Relaxed crystal structures

HfSiO4 (I41/amd), no spin, relaxed in r2SCAN:
{"group": "I4_1/amd", "origin": 2, "cell": {"a": 6.578, "c": 5.962}, "sites": [["Hf", "4a", 0, 0.75, 0.125], ["Si", "4b", 0, 0.25, 0.375], ["O", "16h", 0, 0.0655, 0.1944]]}
